Relaxed crystal structures

Li2Mn2O5 (C2), relaxed in r2SCAN+U:
{"group": "C2", "cell": {"a": 5.055, "b": 14.166, "c": 4.972, "beta": 111.83}, "sites": [["Mn", "2a", 0, 0.2, 0], ["Mn", "2a", 0, 0.3956, 0], ["Mn", "2a", 0, 0.6041, 0], ["Mn", "2b", 0, 0.4983, 0.5], ["Li", "2a", 0, 0.9932, 0], ["Li", "2b", 0, 0.0982, 0.5], ["Li", "4c", 0.1522, 0.798, 0.3518], ["O", "4c", 0.2132, 0.5003, 0.2514], ["O", "4c", 0.2672, 0.0979, 0.2271], ["O", "4c", 0.2687, 0.6878, 0.2197], ["O", "4c", 0.2212, 0.298, 0.2196], ["O", "4c", 0.2869, 0.9098, 0.2404]]}
